Relaxed crystal structures

LiSn (R-3m), relaxed in r2SCAN:
{"group": "R-3m", "cell": {"a": 4.838, "c": 12.029}, "sites": [["Li", "3a", 0, 0, 0], ["Li", "3b", 0, 0, 0.5], ["Sn", "6c", 0, 0, 0.2402]]}

NaPb (R-3m), relaxed in r2SCAN:
{"group": "R-3m", "cell": {"a": 5.299, "c": 14.053}, "sites": [["Na", "3a", 0, 0, 0], ["Na", "3b", 0, 0, 0.5], ["Pb", "6c", 0, 0, 0.2281]]}
